Relaxed structures: P-4m2 Si3Ge(110) [diamond structure (100)] on P42/mnm SnO2(100)

3 cells of Si3Ge(110) on 6 of SnO2(100), with [001] along [01-1]; the film is strained by +4.9% and −3.4% in the plane and −0.4% along its normal. The learned potential PET-MAD placed the film on the substrate, for up to three pairs of terminations. DFT then relaxed up to 6 Å on each side of the interface, with the rest of the substrate held and the rest of the film rigid, and the same atoms of each slab alone.

The interface (Ge27H12O96Si81Sn48), relaxed in r2SCAN+rVV10:
264
Lattice="3.2048 4.7519 0 -12.8193 9.5039 0 0 0 57.6" pbc="T T F"
O -0.001 1.725 6.556
O -6.41 6.477 6.556
O -3.206 6.477 6.556
O -0.001 6.477 6.556
O -9.615 11.229 6.556
O -6.41 11.229 6.556
Sn -1.603 2.321 7.59
Sn -8.013 7.073 7.59
Sn -4.808 7.073 7.59
Sn -1.603 7.073 7.59
Sn -11.218 11.825 7.59
Sn -8.013 11.825 7.59
O -3.205 3.425 8.449
O 0 3.425 8.449
O -9.614 8.177 8.449
O -6.41 8.177 8.449
O -3.205 8.177 8.449
O -9.614 12.929 8.449
O -4.809 5.725 9.107
O -1.604 5.725 9.107
O 1.601 5.725 9.107
O -11.218 10.477 9.107
O -8.013 10.477 9.107
O -4.809 10.477 9.107
Sn -0.001 0.005 9.992
Sn -6.411 4.757 9.992
Sn -3.206 4.757 9.992
Sn -0.001 4.757 9.992
Sn -9.616 9.509 9.992
Sn -6.411 9.509 9.992
O -4.809 3.822 10.899
O -1.604 3.822 10.899
O 1.601 3.822 10.899
O -11.218 8.574 10.899
O -8.013 8.574 10.899
O -4.809 8.574 10.899
O 0 1.451 11.451
O -6.41 6.203 11.451
O -3.205 6.203 11.451
O 0 6.203 11.451
O -9.614 10.955 11.451
O -6.41 10.955 11.451
Sn -1.602 2.376 12.364
Sn 1.602 2.376 12.364
Sn -8.012 7.128 12.364
Sn -4.807 7.128 12.364
Sn -1.602 7.128 12.364
Sn -8.012 11.88 12.364
O -3.205 3.299 13.287
O 0 3.3 13.287
O -9.614 8.052 13.287
O -6.41 8.052 13.287
O -3.205 8.052 13.287
O -9.614 12.803 13.287
O -4.807 5.676 13.816
O -1.602 5.676 13.816
O 1.602 5.676 13.816
O -11.217 10.427 13.816
O -8.012 10.427 13.816
O -4.807 10.427 13.816
Sn 0 0 14.74
Sn -6.41 4.752 14.74
Sn -3.205 4.752 14.74
Sn 0 4.752 14.74
Sn -9.614 9.504 14.74
Sn -6.41 9.504 14.74
O -4.807 3.828 15.663
O -1.602 3.828 15.663
O 1.602 3.828 15.663
O -11.217 8.58 15.663
O -8.012 8.58 15.663
O -4.807 8.58 15.663
O 0 1.452 16.192
O -6.41 6.204 16.192
O -3.205 6.204 16.192
O 0 6.204 16.192
O -9.614 10.956 16.192
O -6.41 10.956 16.192
Sn -1.602 2.376 17.115
Sn 1.602 2.376 17.115
Sn -8.012 7.128 17.115
Sn -4.807 7.128 17.115
Sn -1.602 7.128 17.115
Sn -8.012 11.88 17.115
O -3.205 3.299 18.039
O 0 3.3 18.039
O -9.614 8.052 18.039
O -6.41 8.052 18.039
O -3.205 8.052 18.039
O -9.614 12.803 18.039
O -4.807 5.676 18.568
O -1.602 5.676 18.568
O 1.602 5.676 18.568
O -11.217 10.427 18.568
O -8.012 10.427 18.568
O -4.807 10.427 18.568
Sn 0 0 19.491
Sn -6.41 4.752 19.491
Sn -3.205 4.752 19.491
Sn 0 4.752 19.491
Sn -9.614 9.504 19.491
Sn -6.41 9.504 19.491
O -4.825 3.834 20.42
O -1.592 3.838 20.412
O 1.601 3.838 20.428
O -11.217 8.593 20.406
O -8.027 8.577 20.417
O -4.781 8.566 20.404
O -0.045 1.465 20.94
O -9.642 10.999 20.868
O -6.408 6.191 20.955
O -3.194 6.178 21.044
O 0.028 6.212 20.965
O -6.381 10.923 20.969
Sn -8.042 11.861 21.775
Sn -1.596 2.395 21.92
Sn 1.566 2.373 21.855
Sn -7.98 7.13 21.891
Sn -4.828 7.146 21.874
Sn -1.547 7.158 21.876
O -3.178 3.48 22.649
O -6.386 8.187 22.653
O -9.663 7.932 22.796
O -9.619 12.727 22.81
O 0.002 3.303 22.852
O -3.198 7.92 22.972
O -11.237 10.315 23.133
O -8.126 10.359 23.17
O -4.952 5.699 23.388
O -1.404 5.767 23.393
O -4.701 10.43 23.419
O 1.591 5.635 23.452
Sn -3.161 5.035 24.025
Sn -6.447 9.733 24.093
Sn -9.622 9.416 24.174
Sn -9.609 14.196 24.197
Sn 0.041 4.624 24.508
Sn -3.146 9.292 24.48
O -7.893 8.318 24.838
O -1.736 3.627 24.984
O -4.324 3.598 25.106
O 1.458 3.276 25.254
O -5.45 8.33 25.284
O -6.935 11.28 25.453
Si -6.847 7.81 26.028
Si -2.981 3.411 26.113
Si -11.168 9.372 26.213
Ge 1.404 2.249 26.785
Si -6.844 5.511 26.925
Ge -3.05 5.661 26.851
Si 0.554 6.061 26.88
Si -7.488 11.74 26.946
Ge -7.411 9.339 27.666
Si -0.655 1.92 28.12
Si -9.527 12.218 28.22
Si -4.915 5.299 28.254
Si -1.23 5.979 28.349
Si -9.28 8.185 28.524
Si -5.247 9.342 28.502
Si 2.891 4.747 29.538
Ge -0.94 3.927 29.596
Si -1.437 8.02 29.612
Ge -5.077 7.224 29.68
Ge -9.566 10.304 29.718
Si -5.605 11.15 29.924
Si -2.79 3.579 31.049
Si 0.998 4.392 30.979
Si -3.217 7.598 31.086
Si -11.412 9.913 31.106
Si -7.591 10.726 31.092
Si -6.927 6.801 31.154
Ge 1.255 2.418 32.422
Ge -3.018 5.586 32.422
Si 0.721 6.379 32.41
Ge -7.291 8.754 32.422
Si -3.553 9.547 32.41
Si -7.826 12.715 32.41
Si -0.64 2.007 33.808
Si -4.913 5.175 33.808
Si -1.125 6 33.809
Si -9.186 8.343 33.808
Si -5.398 9.168 33.809
Si -9.671 12.336 33.809
Ge -0.882 4.002 35.148
Si 2.857 4.795 35.135
Ge -5.155 7.17 35.148
Si -1.416 7.963 35.135
Ge -9.428 10.338 35.148
Si -5.689 11.131 35.135
Si -2.776 3.591 36.534
Si 1.011 4.416 36.534
Si -7.05 6.759 36.534
Si -3.262 7.584 36.534
Si -11.323 9.927 36.534
Si -7.535 10.752 36.534
Ge 1.255 2.418 37.874
Ge -3.018 5.586 37.874
Si 0.721 6.379 37.861
Ge -7.291 8.754 37.874
Si -3.553 9.547 37.861
Si -7.826 12.715 37.861
Si -0.64 2.007 39.259
Si -4.913 5.175 39.259
Si -1.125 6 39.26
Si -9.186 8.343 39.259
Si -5.398 9.168 39.26
Si -9.671 12.336 39.26
Ge -0.882 4.002 40.599
Si 2.857 4.795 40.587
Ge -5.155 7.17 40.599
Si -1.416 7.963 40.587
Ge -9.428 10.338 40.599
Si -5.689 11.131 40.587
Si -2.776 3.591 41.985
Si 1.011 4.416 41.985
Si -7.05 6.759 41.985
Si -3.262 7.584 41.985
Si -11.323 9.927 41.985
Si -7.535 10.752 41.985
Ge 1.255 2.418 43.325
Ge -3.018 5.586 43.325
Si 0.721 6.379 43.312
Ge -7.291 8.754 43.325
Si -3.553 9.547 43.312
Si -7.826 12.715 43.312
Si -0.641 2.003 44.708
Si -4.914 5.171 44.708
Si -1.122 6.006 44.716
Si -9.187 8.339 44.708
Si -5.396 9.174 44.716
Si -9.669 12.342 44.716
Si 2.869 4.806 46.035
Si -1.404 7.974 46.035
Si -5.677 11.142 46.035
Ge -0.887 3.995 46.052
Ge -5.16 7.163 46.052
Ge -9.434 10.331 46.052
Si 1.021 4.407 47.413
Si -3.252 7.575 47.413
Si -7.525 10.743 47.413
Si -2.779 3.603 47.465
Si -7.052 6.771 47.465
Si -11.325 9.939 47.465
Si 0.685 6.35 48.716
Si -3.588 9.517 48.716
Si -7.861 12.685 48.716
Ge 1.345 2.456 48.776
Ge -2.929 5.624 48.776
Ge -7.202 8.792 48.776
H -1.354 1.713 49.621
H -5.628 4.881 49.621
H -9.901 8.049 49.621
H 0.178 2.399 49.753
H -4.095 5.567 49.753
H -8.368 8.735 49.753
Si -1.078 5.989 50.155
Si -5.352 9.157 50.155
Si -9.625 12.325 50.155
H -0.812 4.814 51.031
H -1.354 7.172 51.016
H -5.085 7.982 51.031
H -5.627 10.34 51.016
H -9.358 11.15 51.031
H -9.9 13.508 51.016

The strained slab of P-4m2 Si3Ge(110) [diamond structure (100)] alone (Ge27H12Si81), relaxed in r2SCAN+rVV10:
120
Lattice="3.2048 4.7519 0 -12.8193 9.5039 0 0 0 40.32" pbc="T T F"
Si -8.112 6.621 7.581
Si 1.67 5.174 8.128
Si -12.034 10.076 8.243
Ge -2.928 4.89 8.548
Si -7.804 12.842 8.811
Ge 1.258 2.834 8.891
Si -2.654 2.256 9.036
Si -6.812 5.353 8.985
Ge -7.186 8.266 8.964
Si -1.29 5.97 10.146
Si -4.773 5.155 10.186
Si -0.631 2.047 10.295
Si -9.183 8.376 10.274
Si -5.356 9.164 10.257
Si -9.607 12.401 10.284
Si 2.88 4.834 11.649
Ge -5.067 7.143 11.592
Si -1.5 7.938 11.559
Ge -9.412 10.376 11.607
Si -5.74 11.136 11.601
Ge -0.86 4.109 11.652
Si -2.808 3.598 12.958
Si 1.026 4.459 13.043
Si -7.03 6.772 12.953
Si -11.292 9.961 13.018
Si -7.551 10.784 13.033
Si -3.258 7.616 13.055
Si 0.723 6.409 14.34
Si -3.55 9.576 14.34
Si -7.824 12.745 14.34
Ge 1.257 2.448 14.352
Ge -3.016 5.616 14.352
Ge -7.289 8.784 14.352
Si -0.638 2.037 15.738
Si -4.911 5.205 15.738
Si -1.123 6.03 15.739
Si -9.184 8.373 15.738
Si -5.396 9.197 15.739
Si -9.669 12.366 15.739
Ge -0.879 4.032 17.078
Si 2.859 4.825 17.065
Ge -5.152 7.2 17.078
Si -1.414 7.993 17.065
Ge -9.426 10.368 17.078
Si -5.687 11.161 17.065
Si -2.774 3.621 18.464
Si 1.014 4.446 18.464
Si -7.047 6.789 18.464
Si -3.26 7.614 18.464
Si -11.32 9.957 18.464
Si -7.533 10.781 18.464
Ge 1.257 2.448 19.804
Ge -3.016 5.616 19.804
Si 0.723 6.409 19.791
Ge -7.289 8.784 19.804
Si -3.55 9.576 19.791
Si -7.824 12.745 19.791
Si -0.638 2.037 21.189
Si -4.911 5.205 21.189
Si -1.123 6.03 21.19
Si -9.184 8.373 21.189
Si -5.396 9.197 21.19
Si -9.669 12.366 21.19
Ge -0.879 4.032 22.529
Si 2.859 4.825 22.516
Ge -5.152 7.2 22.529
Si -1.414 7.993 22.516
Ge -9.426 10.368 22.529
Si -5.687 11.161 22.516
Si -2.774 3.621 23.915
Si 1.014 4.446 23.915
Si -7.047 6.789 23.915
Si -3.26 7.614 23.915
Si -11.32 9.957 23.915
Si -7.533 10.781 23.915
Si 0.723 6.409 25.242
Si -3.55 9.576 25.242
Si -7.824 12.745 25.242
Ge 1.257 2.448 25.255
Ge -3.016 5.616 25.255
Ge -7.289 8.784 25.255
Si -0.639 2.033 26.637
Si -4.912 5.201 26.637
Si -1.12 6.036 26.646
Si -9.185 8.369 26.637
Si -5.393 9.204 26.646
Si -9.666 12.372 26.646
Ge -0.885 4.025 27.982
Si 2.871 4.836 27.965
Ge -5.158 7.193 27.982
Si -1.402 8.004 27.965
Ge -9.431 10.361 27.982
Si -5.675 11.172 27.965
Si 1.023 4.436 29.343
Si -3.25 7.604 29.343
Si -7.523 10.772 29.343
Si -2.776 3.632 29.395
Si -7.049 6.8 29.395
Si -11.323 9.968 29.395
Si 0.687 6.379 30.646
Si -3.586 9.547 30.646
Si -7.859 12.715 30.646
Ge 1.347 2.486 30.706
Ge -2.926 5.654 30.706
Ge -7.199 8.822 30.706
H -1.352 1.743 31.551
H -5.625 4.911 31.551
H -9.899 8.079 31.551
H 0.18 2.429 31.683
H -4.093 5.597 31.683
H -8.366 8.765 31.683
Si -1.076 6.019 32.085
Si -5.349 9.187 32.085
Si -9.622 12.354 32.085
H -1.352 7.201 32.946
H -5.625 10.369 32.946
H -9.898 13.537 32.946
H -0.81 4.844 32.961
H -5.083 8.012 32.961
H -9.356 11.18 32.961
